Relaxed structures from a DFT study of interstitial H in amorphous In-Ga-Zn oxide (In:Ga:Zn = 10:1:1)

They can include metastable forms and reference structures, such as a clean host or a free molecule. Learned potentials proposed many of the starting structures, and made any amorphous part.

A periodic cell (Ga6HIn60O105Zn6, charge +1), relaxed in HSE06:
178
Lattice="13.3139 0 0 0 13.3139 0 0 0 13.3139" pbc="T T T"
O 12.498 2.19 0.07
O 2.434 4.833 0.126
Zn 10.883 5.672 0.103
O 1.873 7.722 0.054
In 13.073 7.788 0.1
In 6.305 3.337 0.228
In 6.301 6.705 0.264
O 8.696 10.705 0.321
In 10.416 9.672 0.38
O 1.904 2.363 0.544
In 6.827 9.649 0.491
O 12.757 5.666 0.759
O 6.203 11.606 0.903
In 8.159 12.665 0.902
O 10.035 0.216 1.036
In 3.02 9.591 0.977
O 4.69 2.32 1.057
O 5.049 8.575 1.054
In 13.086 11.441 1.088
O 4.878 5.533 1.235
In 0.494 1.151 1.388
In 2.989 6.451 1.397
O 9.575 3.121 1.651
Ga 8.523 4.722 1.656
O 10.051 5.762 1.836
O 1.425 10.652 1.905
In 2.983 3.448 1.992
O 11.386 10.763 2.104
O 6.988 3.639 2.254
O 7.458 6.272 2.264
O 12.795 8.042 2.259
O 6.976 0.434 2.359
O 9.545 9.011 2.367
H 9.116 9.879 2.432
O 12.831 13.087 2.458
O 2.787 8.176 2.591
In 5.242 12.23 2.588
O 2.165 5.209 2.841
O 3.851 10.667 2.778
In 11.843 5.833 2.9
In 5.684 2.056 2.978
In 10.783 12.71 2.967
O 6.917 9.127 3.135
O 4.194 0.559 3.163
O 12.035 3.597 3.161
In 5.861 5.256 3.221
O 1.568 1.999 3.281
Ga 10.31 2.873 3.296
In 4.851 8.689 3.361
O 8.863 11.765 3.419
O 4.39 3.677 3.527
In 8.475 7.486 3.514
In 11.447 9.117 3.462
Ga 2.135 10.875 3.597
In 1.103 7.824 3.775
O 9.961 1.182 3.985
O 4.661 6.728 4.047
O 10.501 7.209 4.093
Ga 2.775 0.885 4.228
In 7.873 0.187 4.301
O 13.087 6.374 4.429
O 6.237 11.919 4.456
O 1.927 12.527 4.468
In 0.164 3.098 4.559
O 9.531 3.969 4.568
In 7.777 10.384 4.597
In 3.233 5.323 4.727
O 1.139 9.759 4.692
O 6.704 1.911 4.823
O 11.496 12.405 4.964
O 6.872 5.335 5.069
O 4.421 9.63 5.229
Zn 7.715 3.622 5.255
O 8.465 8.491 5.403
In 0.112 12.743 5.436
O 1.609 4.234 5.48
O 2.135 7.067 5.483
O 11.577 9.408 5.498
O 12.97 1.441 5.814
O 3.415 1.538 5.779
In 10.568 0.648 6.076
O 12.369 4.124 6.12
Ga 10.55 4.213 6.118
In 10.542 7.68 6.168
In 5.226 11.308 6.23
O 8.657 13.181 6.214
O 4.291 4.202 6.326
In 0.46 5.852 6.382
In 5.354 1.931 6.524
In 3.231 8.561 6.508
Zn 2.696 3.122 6.681
O 7.189 10.531 6.699
In 13.165 9.608 6.792
In 5.809 5.457 6.906
O 9.991 5.769 6.858
O 10.09 2.619 6.968
O 6.934 3.337 7.136
O 5.789 13.162 7.167
O 12.536 7.426 7.258
O 0.319 11.701 7.253
O 4.382 7.115 7.406
In 7.558 8.559 7.391
O 1.669 9.27 7.691
In 12.65 2.338 7.776
O 4.158 10.56 7.856
In 7.771 12.374 7.885
O 11.421 0.481 7.992
O 1.41 2.885 8.044
O 7.263 6.52 7.979
O 9.555 8.3 8.016
O 1.63 5.98 8.179
In 8.484 2.733 8.354
In 2.187 11.173 8.424
O 2.804 13.122 8.424
O 4.508 1.902 8.514
O 12.415 4.093 8.85
In 9.3 6.141 8.765
Zn 12.89 12.685 8.837
Ga 3.327 6.592 8.892
O 12.101 9.655 8.955
Zn 10.164 9.835 9.067
In 4.793 13.128 9.12
O 8.482 0.824 9.213
O 4.875 5.367 9.212
O 9.264 11.537 9.161
In 12.467 7.582 9.333
O 6.737 8.811 9.33
In 2.213 1.539 9.409
O 9.526 4.121 9.534
O 6.519 11.81 9.489
O 0.103 1.161 9.622
In 1.139 4.5 9.577
Zn 10.306 13.302 9.615
In 5.011 3.358 9.815
In 5.101 10.011 9.761
O 3.794 8.308 9.865
In 6.159 6.906 9.964
O 7.086 3.136 10.077
O 10.789 6.745 10.162
O 1.077 11.355 10.204
O 2.866 3.499 10.338
O 4.031 11.646 10.539
In 11.399 3.723 10.575
O 2.397 6.235 10.598
O 8.102 6.277 10.623
O 11.812 12.329 10.574
In 12.678 10.394 10.882
In 8.062 10.982 10.907
In 7.382 1.176 10.986
O 5.335 0.75 11.099
O 0.167 8.279 11.052
O 9.686 9.634 11.083
O 10.851 1.679 11.208
O 13.294 4.281 11.315
In 2.295 8.264 11.322
O 2.246 0.854 11.35
In 8.364 4.276 11.377
In 12.756 0.73 11.565
In 9.357 7.66 11.576
In 3.637 5.071 11.786
O 5.239 6.458 11.795
O 6.253 10.245 11.764
In 2.306 12.101 11.811
O 4.911 3.383 11.971
O 7.677 12.744 12.086
In 5.432 12.156 12.198
O 10.298 4.246 12.292
O 2.602 10.089 12.37
In 3.689 1.563 12.639
O 8.038 2.36 12.584
O 10.92 7.688 13.048
O 7.836 7.986 13.048
O 12.405 10.012 12.954
O 0.468 12.865 13.023
In 0.487 4.01 13.237
In 10.224 2.088 13.274
O 7.621 4.968 13.253
O 3.768 12.821 13.255

A periodic cell (Ga6HIn60O105Zn6, charge +1), relaxed in r2SCAN:
178
Lattice="13.3139 0 0 0 13.3139 0 0 0 13.3139" pbc="T T T"
O 12.505 2.155 0.069
O 2.445 4.846 0.126
O 1.813 7.749 0.087
In 12.987 7.887 0.137
In 6.28 3.379 0.246
Zn 10.847 5.659 0.164
O 8.576 10.732 0.16
In 6.354 6.741 0.322
O 1.884 2.365 0.535
In 6.594 9.715 0.493
O 12.736 5.69 0.76
O 6.081 11.754 0.767
In 8.135 12.691 0.843
In 9.812 9.299 0.907
O 10.047 0.215 0.983
O 4.669 2.285 1.034
O 4.867 8.388 0.974
In 2.874 9.564 0.985
In 12.897 11.344 1.041
O 4.915 5.424 1.183
In 0.512 1.059 1.366
In 3.036 6.48 1.373
O 9.623 3.142 1.573
Ga 8.535 4.714 1.649
O 10.049 5.777 1.937
O 1.245 10.56 1.925
In 3.021 3.443 1.971
O 11.205 10.63 2.102
O 7.01 0.427 2.326
O 7.036 3.594 2.261
O 7.452 6.284 2.282
O 12.671 7.987 2.369
O 12.826 12.998 2.486
O 2.718 8.149 2.649
O 6.447 9.755 2.679
O 3.713 10.667 2.743
In 5.328 12.027 2.655
O 2.213 5.202 2.827
In 5.691 1.975 2.937
In 11.919 5.84 2.912
O 9.258 8.868 2.89
In 10.777 12.712 2.913
O 12.11 3.591 3.096
O 4.289 0.421 3.23
Ga 10.363 2.92 3.211
In 5.868 5.193 3.19
O 1.618 1.958 3.252
In 4.75 8.691 3.33
O 8.897 11.864 3.349
O 4.439 3.615 3.537
In 11.278 9.075 3.578
Ga 2.029 10.902 3.563
In 1.038 7.879 3.844
In 8.554 6.91 3.913
O 9.987 1.251 3.954
O 4.74 6.719 4.028
In 7.902 10.161 4.093
In 7.897 0.173 4.244
Ga 2.833 0.853 4.209
O 10.584 7.029 4.343
O 9.58 4.113 4.416
In 0.225 3.09 4.512
O 13.173 6.289 4.479
O 6.411 11.885 4.484
O 1.915 12.54 4.451
In 3.229 5.393 4.706
O 1.055 9.83 4.746
O 6.809 1.899 4.812
O 7.102 5.411 4.981
O 11.426 12.415 4.974
Zn 7.824 3.591 5.229
O 4.498 9.627 5.212
O 7.969 8.412 5.282
In 0.084 12.699 5.375
O 1.644 4.221 5.482
O 2.177 7.13 5.516
O 11.524 9.428 5.607
O 3.462 1.572 5.744
O 12.963 1.431 5.766
H 9.322 12.129 5.933
In 10.714 0.861 5.987
Ga 10.537 4.251 6.034
O 12.349 4.047 6.118
O 4.33 4.311 6.246
In 5.417 11.251 6.222
O 8.884 12.961 6.184
In 10.732 7.61 6.34
In 0.544 5.819 6.431
In 5.406 1.932 6.473
In 3.296 8.635 6.559
O 9.784 2.679 6.715
Zn 2.8 3.159 6.672
In 5.879 5.506 6.843
In 13.18 9.669 6.847
O 7.345 10.61 6.83
O 9.965 5.732 6.891
O 6.894 3.432 7.067
O 5.919 13.201 7.152
O 12.639 7.388 7.298
O 0.286 11.761 7.263
O 4.482 7.168 7.413
In 7.517 8.592 7.352
O 1.696 9.311 7.728
In 12.754 2.45 7.761
O 4.211 10.579 7.818
O 11.35 0.693 7.974
O 1.497 2.989 8.026
O 7.287 6.51 8.002
O 9.547 8.306 7.968
In 7.793 12.357 8.018
O 1.729 5.994 8.188
In 8.428 2.815 8.33
O 2.8 13.167 8.333
O 4.493 1.953 8.424
In 2.222 11.206 8.483
Zn 12.8 12.767 8.748
O 12.485 4.252 8.827
In 9.287 6.165 8.801
Ga 3.383 6.631 8.893
O 12.08 9.637 8.921
Zn 10.127 9.881 9.007
In 4.793 13.152 9.038
O 8.446 0.884 9.15
O 4.855 5.387 9.256
O 6.746 8.826 9.323
O 9.33 11.635 9.259
In 2.216 1.551 9.372
In 12.501 7.559 9.37
O 0.102 1.222 9.478
O 9.544 4.127 9.522
In 1.218 4.546 9.637
O 6.492 11.865 9.595
Zn 10.323 0.148 9.681
In 4.988 3.36 9.801
In 5.109 10.033 9.771
O 3.782 8.321 9.854
O 7.072 3.201 10.036
In 6.176 6.926 9.958
O 10.815 6.708 10.194
O 1.067 11.284 10.23
O 2.886 3.424 10.409
O 3.938 11.686 10.443
In 11.43 3.795 10.538
O 11.874 12.416 10.514
O 2.418 6.225 10.634
O 8.116 6.305 10.67
In 7.326 1.225 10.94
O 9.675 9.592 10.933
In 12.592 10.416 10.883
O 5.241 0.842 11.002
O 10.898 1.703 11.125
O 0.161 8.239 11.057
In 8.114 10.981 11.06
O 1.985 0.881 11.345
O 0.031 4.151 11.324
In 2.273 8.28 11.332
In 8.38 4.287 11.39
In 12.907 0.81 11.515
In 9.397 7.69 11.595
O 6.178 10.255 11.748
In 3.715 5.13 11.827
O 5.319 6.511 11.825
In 2.222 12.084 11.823
O 4.934 3.416 11.969
In 5.354 12.227 12.11
O 7.636 12.823 12.051
O 10.333 4.265 12.287
O 2.719 10.092 12.348
O 8.036 2.394 12.545
In 3.58 1.643 12.552
O 12.467 9.928 12.909
O 0.413 12.813 13.061
O 3.663 12.918 13.14
In 10.26 2.068 13.205
O 10.806 7.684 13.192
O 7.933 8.104 13.213
In 0.478 4.015 13.284
O 7.655 5.004 13.267

A periodic cell (Ga6HIn60O105Zn6, charge +1), relaxed in HSE06:
178
Lattice="13.3139 0 0 0 13.3139 0 0 0 13.3139" pbc="T T T"
O 12.509 2.179 0.062
O 2.452 4.852 0.121
O 1.797 7.743 0.083
In 6.273 3.391 0.231
Zn 10.866 5.665 0.169
In 12.979 7.903 0.179
O 8.556 10.727 0.208
In 6.341 6.744 0.303
In 6.578 9.726 0.488
O 1.881 2.377 0.55
O 12.747 5.703 0.77
O 6.076 11.765 0.767
In 8.123 12.698 0.821
O 4.851 8.416 0.947
In 9.783 9.294 0.931
O 10.018 0.224 0.999
O 4.675 2.296 1.029
In 2.858 9.569 0.971
In 12.894 11.348 1.026
O 4.916 5.457 1.177
In 0.5 1.071 1.34
In 3.031 6.481 1.372
O 9.623 3.139 1.597
Ga 8.535 4.716 1.646
O 10.065 5.754 1.936
O 1.244 10.582 1.91
In 3.017 3.437 1.982
O 11.206 10.62 2.093
O 7.024 3.596 2.24
O 7.021 0.41 2.335
O 7.469 6.271 2.294
O 12.657 7.993 2.384
O 12.791 13.014 2.415
O 2.701 8.153 2.628
O 6.426 9.752 2.669
O 3.703 10.673 2.733
In 5.318 12.028 2.651
O 2.235 5.199 2.82
In 5.702 1.972 2.925
In 11.903 5.845 2.935
O 9.253 8.874 2.907
In 10.772 12.708 2.92
O 12.095 3.609 3.144
O 4.293 0.427 3.213
Ga 10.356 2.919 3.24
In 5.862 5.198 3.171
O 1.614 1.963 3.263
In 4.729 8.704 3.321
O 8.928 11.851 3.445
O 4.455 3.613 3.512
Ga 2.02 10.914 3.55
In 11.265 9.076 3.58
In 1.037 7.891 3.844
In 8.514 6.924 3.943
O 9.995 1.243 3.972
O 4.725 6.726 3.977
In 7.877 10.159 4.073
Ga 2.842 0.862 4.201
In 7.89 0.163 4.25
O 10.54 7.032 4.355
O 1.901 12.557 4.433
In 0.224 3.093 4.528
O 9.578 4.074 4.478
O 13.151 6.331 4.491
O 6.396 11.876 4.479
In 3.237 5.402 4.696
O 1.068 9.829 4.726
O 6.8 1.883 4.807
O 7.073 5.415 4.978
O 11.47 12.436 4.964
Zn 7.797 3.598 5.226
O 4.482 9.627 5.21
O 7.881 8.426 5.264
In 0.107 12.726 5.408
O 1.65 4.232 5.463
O 2.18 7.128 5.499
O 11.562 9.394 5.597
O 3.489 1.578 5.732
O 12.969 1.443 5.779
H 9.285 12.127 5.925
In 10.72 0.839 6.001
O 12.376 4.062 6.134
Ga 10.56 4.228 6.077
O 4.328 4.34 6.232
In 5.429 11.228 6.225
O 8.883 12.966 6.195
In 10.774 7.584 6.344
In 0.56 5.823 6.42
In 5.422 1.897 6.484
In 3.298 8.619 6.544
Zn 2.806 3.166 6.658
O 9.862 2.656 6.794
In 13.195 9.678 6.835
O 7.342 10.607 6.849
In 5.873 5.503 6.855
O 10.006 5.724 6.922
O 6.912 3.406 7.065
O 5.918 13.181 7.159
O 12.66 7.388 7.319
In 7.527 8.589 7.347
O 0.314 11.757 7.255
O 4.464 7.164 7.414
O 1.713 9.335 7.689
In 12.764 2.41 7.774
O 4.221 10.591 7.82
O 9.553 8.31 7.928
O 11.397 0.641 7.97
O 1.501 2.949 8.016
O 7.298 6.503 7.988
In 7.786 12.355 8.017
O 1.738 5.957 8.177
In 8.438 2.817 8.344
O 4.54 1.945 8.435
O 2.823 13.174 8.358
In 2.246 11.214 8.456
In 9.289 6.168 8.804
Zn 12.848 12.738 8.788
O 12.479 4.168 8.854
Ga 3.379 6.623 8.895
O 12.078 9.664 8.925
Zn 10.123 9.878 9.01
In 4.806 13.147 9.053
O 8.445 0.889 9.157
O 4.873 5.383 9.234
O 9.32 11.638 9.244
O 6.702 8.797 9.294
In 2.223 1.551 9.386
In 12.472 7.598 9.37
O 0.115 1.21 9.521
O 9.543 4.134 9.538
In 1.205 4.531 9.622
O 6.495 11.848 9.588
Zn 10.33 0.109 9.65
In 4.996 3.365 9.799
In 5.097 10.018 9.766
O 3.758 8.325 9.859
O 7.076 3.204 10.048
In 6.184 6.905 9.952
O 10.79 6.766 10.182
O 1.07 11.354 10.182
O 2.89 3.448 10.367
O 3.955 11.674 10.45
O 11.87 12.392 10.535
In 11.431 3.759 10.562
O 2.427 6.222 10.624
O 8.119 6.308 10.671
In 7.339 1.23 10.946
O 9.585 9.583 10.909
In 12.655 10.418 10.879
O 5.274 0.819 11.009
O 0.178 8.271 11.01
In 8.082 10.994 11.028
O 10.899 1.697 11.158
O 0.019 4.224 11.327
In 2.266 8.265 11.335
O 2.042 0.893 11.351
In 8.385 4.293 11.393
In 12.873 0.783 11.522
In 9.374 7.703 11.605
O 6.174 10.264 11.745
In 3.702 5.116 11.815
O 5.321 6.476 11.807
In 2.238 12.097 11.801
O 4.915 3.399 11.963
O 7.652 12.819 12.041
In 5.358 12.224 12.107
O 10.33 4.269 12.29
O 2.645 10.094 12.344
O 8.029 2.403 12.545
In 3.595 1.624 12.58
O 12.514 9.928 12.896
O 0.413 12.823 13.038
O 3.672 12.903 13.132
In 10.257 2.073 13.23
O 10.789 7.713 13.196
O 7.903 8.105 13.218
In 0.489 4.038 13.269
O 7.648 5.005 13.265

A periodic cell (Ga6HIn60O105Zn6, charge -1), relaxed in r2SCAN:
178
Lattice="13.3139 0 0 0 13.3139 0 0 0 13.3139" pbc="T T T"
O 2.521 4.94 0.033
O 12.522 2.284 0.073
O 1.811 7.762 0.09
In 13.01 7.868 0.147
In 6.201 3.462 0.2
Zn 10.826 5.69 0.205
O 8.675 10.711 0.17
In 6.347 6.707 0.299
O 1.929 2.424 0.474
In 6.78 9.637 0.578
In 10.253 9.581 0.744
O 12.719 5.707 0.798
O 4.815 8.481 0.935
In 2.888 9.671 0.947
O 6.166 11.628 0.865
In 8.183 12.664 0.913
O 10.071 0.248 0.992
O 4.701 2.255 0.996
In 12.971 11.523 1.029
O 4.978 5.278 1.071
In 0.525 1.237 1.398
In 3.181 6.582 1.355
Ga 8.51 4.663 1.646
O 9.649 3.15 1.654
In 3.095 3.537 1.83
O 1.354 10.807 1.86
O 10.007 5.785 1.994
O 7.021 3.59 2.245
O 11.364 10.826 2.179
O 6.974 0.423 2.349
O 7.429 6.253 2.269
O 12.69 8.123 2.312
O 12.84 13.161 2.455
O 2.107 5.242 2.615
O 2.643 8.319 2.583
In 5.272 12.213 2.605
O 9.49 9.045 2.696
O 6.705 9.36 2.742
O 3.776 10.741 2.81
In 5.68 2.024 2.947
In 11.982 5.828 2.915
In 10.801 12.801 2.957
O 4.199 0.534 3.181
O 12.103 3.607 3.169
In 5.86 5.181 3.223
O 1.594 2.047 3.276
Ga 10.376 2.901 3.308
In 4.763 8.78 3.253
O 8.877 11.905 3.302
O 4.509 6.731 3.365
In 8.805 7.198 3.426
O 4.372 3.648 3.5
Ga 2.045 11.041 3.545
In 11.401 9.24 3.601
In 1.012 8.055 3.791
O 10.006 1.227 4.012
O 10.73 7.084 4.237
In 7.961 10.209 4.172
In 7.855 0.156 4.344
Ga 2.82 0.986 4.258
In 3.025 5.579 4.443
O 0.022 6.325 4.361
O 6.349 11.811 4.398
O 1.951 12.635 4.503
In 0.241 3.101 4.601
O 9.568 3.967 4.597
O 0.945 10.005 4.656
O 6.673 1.872 4.805
O 6.864 5.253 5.049
O 11.505 12.358 4.952
O 8.353 8.344 5.227
O 4.609 9.449 5.237
Zn 7.761 3.541 5.251
O 1.728 4.293 5.479
O 2.145 7.294 5.463
In 0.126 12.707 5.469
H 4.309 5.409 5.617
O 11.475 9.44 5.645
O 12.938 1.432 5.819
O 3.493 1.676 5.782
In 10.626 0.623 6.083
Ga 10.617 4.207 6.13
O 12.437 4.215 6.07
In 10.564 7.618 6.243
In 5.377 11.182 6.167
O 8.667 13.284 6.274
In 0.516 5.899 6.383
In 5.445 1.833 6.648
In 3.316 8.62 6.624
O 7.338 10.486 6.642
Zn 2.839 3.293 6.707
In 5.726 5.455 6.824
O 9.965 5.71 6.892
In 13.102 9.645 6.903
O 10.34 2.609 7.053
O 7.178 3.147 7.075
O 5.827 13.043 7.138
O 12.538 7.4 7.286
In 7.496 8.488 7.259
O 0.313 11.688 7.294
O 4.606 3.783 7.365
O 4.447 7.153 7.536
O 1.637 9.226 7.743
In 12.625 2.314 7.814
O 4.186 10.464 7.787
O 1.416 2.878 7.948
In 7.802 12.287 7.885
O 11.426 0.363 8.021
O 7.206 6.436 7.961
O 9.483 8.224 7.987
O 1.691 5.985 8.142
In 8.627 2.628 8.379
O 2.771 13.026 8.354
In 2.192 11.092 8.509
O 4.544 1.618 8.683
O 12.44 4.144 8.83
In 9.238 6.105 8.78
Zn 12.929 12.656 8.914
Ga 3.289 6.674 8.966
O 12.038 9.618 8.952
Zn 10.079 9.767 9.001
In 4.782 12.95 9.114
O 9.266 11.487 9.183
O 8.499 0.753 9.275
In 2.271 1.515 9.298
O 6.759 8.78 9.264
In 12.454 7.541 9.376
In 4.986 3.406 9.547
In 1.157 4.487 9.541
O 4.729 5.494 9.546
O 6.518 11.734 9.517
O 0.114 1.186 9.58
O 9.538 4.109 9.555
Zn 10.291 13.234 9.624
In 5.134 9.953 9.779
O 3.663 8.396 9.874
O 7.065 3.121 9.999
In 6.181 6.927 9.989
O 2.867 3.48 10.245
O 10.787 6.655 10.193
O 0.91 11.376 10.187
O 3.922 11.535 10.495
In 11.415 3.886 10.598
O 2.287 6.274 10.618
O 8.101 6.274 10.65
O 11.745 12.388 10.668
In 12.475 10.398 10.941
In 7.303 1.189 10.999
O 9.732 9.566 10.983
In 8.13 10.967 11.039
O 0.047 8.303 11.117
O 5.3 0.636 11.202
O 10.884 1.806 11.185
O 2.2 0.869 11.279
O -0.001 4.393 11.318
In 8.339 4.234 11.366
In 2.191 8.279 11.359
In 12.768 0.845 11.553
In 9.383 7.648 11.626
In 3.729 5.122 11.659
O 4.931 3.371 11.842
O 6.237 10.192 11.783
In 2.195 12.135 11.787
O 5.253 6.631 11.86
O 7.706 12.769 12.094
In 5.372 12.092 12.226
O 10.282 4.319 12.334
O 2.391 10.136 12.35
In 3.713 1.551 12.531
O 8.028 2.398 12.571
O 12.257 10.009 13.027
O 0.429 12.943 13.009
O 7.901 8.013 13.144
In 10.237 2.122 13.24
In 0.557 4.12 13.237
O 7.675 4.996 13.25
O 10.846 7.677 13.178
O 3.663 12.779 13.232

A periodic cell (Ga6HIn60O105Zn6, charge -1), relaxed in HSE06:
178
Lattice="13.3139 0 0 0 13.3139 0 0 0 13.3139" pbc="T T T"
O 2.522 4.994 -0.001
O 12.549 2.315 0.114
O 1.772 7.793 0.089
In 6.244 3.429 0.178
Zn 10.828 5.712 0.224
In 12.99 7.885 0.177
O 8.665 10.697 0.214
In 6.322 6.68 0.302
O 1.956 2.473 0.517
In 6.769 9.637 0.545
O 12.717 5.725 0.819
In 10.264 9.609 0.756
O 4.759 8.43 0.918
In 2.86 9.688 0.947
O 6.156 11.626 0.852
In 8.176 12.656 0.899
O 10.042 0.261 1.006
O 4.747 2.24 0.967
In 12.975 11.547 1.019
O 4.953 5.264 1.087
In 3.187 6.642 1.334
In 0.548 1.286 1.433
O 9.656 3.166 1.678
In 3.217 3.657 1.707
Ga 8.501 4.668 1.657
O 1.338 10.817 1.866
O 10 5.792 2.009
O 7.013 3.587 2.234
O 11.374 10.827 2.182
O 7.424 6.241 2.289
O 12.671 8.134 2.329
O 6.974 0.397 2.353
O 12.803 13.184 2.381
O 2.152 5.275 2.581
O 2.629 8.331 2.585
In 5.276 12.202 2.601
O 9.489 9.045 2.695
O 6.659 9.38 2.685
O 3.767 10.743 2.775
In 5.681 2.009 2.939
In 11.959 5.828 2.94
In 10.802 12.806 2.959
O 4.2 0.521 3.171
O 12.084 3.631 3.222
In 5.856 5.172 3.241
In 4.744 8.784 3.245
O 1.51 1.976 3.34
Ga 10.366 2.906 3.339
O 8.891 11.903 3.325
O 4.378 3.631 3.447
O 4.533 6.744 3.394
In 8.789 7.213 3.43
Ga 2.045 11.032 3.548
In 11.385 9.242 3.604
In 1.005 8.051 3.789
O 10.017 1.222 4.021
In 7.938 10.203 4.097
Ga 2.821 0.983 4.247
In 7.851 0.137 4.349
O 10.691 7.091 4.258
In 3.019 5.583 4.42
O 13.305 6.351 4.374
O 6.35 11.783 4.392
O 1.952 12.622 4.509
In 0.23 3.098 4.631
O 9.563 3.944 4.647
O 0.971 9.98 4.654
O 6.666 1.843 4.793
O 11.543 12.389 4.943
O 6.82 5.207 5.078
O 8.238 8.375 5.168
O 4.54 9.491 5.209
Zn 7.745 3.515 5.288
O 2.139 7.276 5.449
O 1.726 4.295 5.466
In 0.146 12.745 5.487
H 4.279 5.309 5.592
O 11.506 9.41 5.64
O 3.511 1.677 5.765
O 12.936 1.442 5.859
In 10.627 0.614 6.089
O 12.446 4.232 6.092
Ga 10.63 4.186 6.164
In 5.375 11.167 6.167
In 10.637 7.581 6.266
O 8.682 13.25 6.265
In 0.537 5.897 6.382
In 3.292 8.623 6.594
In 5.448 1.816 6.651
Zn 2.85 3.291 6.696
O 7.296 10.476 6.693
In 5.677 5.486 6.823
O 9.998 5.7 6.925
In 13.107 9.665 6.899
O 10.355 2.588 7.08
O 7.204 3.035 7.095
O 5.816 13.029 7.135
In 7.502 8.482 7.24
O 12.566 7.402 7.314
O 0.326 11.696 7.285
O 4.636 3.772 7.365
O 4.403 7.152 7.505
O 1.638 9.251 7.714
In 12.642 2.285 7.846
O 4.176 10.463 7.782
O 7.2 6.439 7.938
O 9.485 8.222 7.935
In 7.786 12.274 7.863
O 11.449 0.347 8.016
O 1.431 2.86 7.956
O 1.691 5.961 8.146
In 8.652 2.62 8.412
O 2.784 13.032 8.37
In 2.203 11.105 8.483
O 4.561 1.619 8.7
In 9.229 6.11 8.782
O 12.45 4.084 8.872
Zn 12.956 12.657 8.924
Ga 3.279 6.679 8.964
O 12.032 9.641 8.961
Zn 10.068 9.746 9.004
O 9.247 11.471 9.147
In 4.791 12.955 9.119
O 6.716 8.758 9.241
O 8.524 0.75 9.297
In 2.292 1.523 9.306
In 12.429 7.578 9.388
In 5.009 3.412 9.539
In 1.157 4.48 9.546
O 4.74 5.504 9.517
O 6.517 11.732 9.507
O 0.133 1.175 9.616
O 9.553 4.115 9.57
Zn 10.293 13.158 9.572
In 5.116 9.948 9.757
O 3.646 8.402 9.876
O 7.08 3.122 10.023
In 6.184 6.918 9.991
O 2.883 3.505 10.227
O 10.754 6.719 10.178
O 0.941 11.381 10.173
O 3.945 11.541 10.492
In 11.43 3.868 10.635
O 2.295 6.289 10.614
O 8.099 6.271 10.643
O 11.753 12.373 10.664
In 12.531 10.412 10.94
In 7.335 1.183 11.008
O 9.629 9.556 10.957
In 8.087 10.977 10.989
O 0.052 8.326 11.1
O 5.344 0.63 11.215
O 2.268 0.875 11.27
O 10.914 1.83 11.256
O 0.007 4.416 11.333
In 8.357 4.242 11.37
In 2.185 8.283 11.363
In 12.749 0.826 11.567
In 3.73 5.117 11.629
In 9.348 7.66 11.638
O 4.934 3.377 11.845
O 6.227 10.198 11.773
In 2.215 12.146 11.774
O 5.263 6.592 11.851
O 7.732 12.753 12.085
In 5.371 12.087 12.219
O 10.283 4.349 12.339
O 2.402 10.145 12.346
In 3.751 1.537 12.53
O 8.046 2.402 12.569
O 12.26 10.03 13.019
O 0.443 12.948 12.981
O 7.848 7.994 13.135
In 0.567 4.143 13.248
O 10.828 7.71 13.176
O 3.673 12.778 13.214
In 10.259 2.133 13.284
O 7.671 4.991 13.254
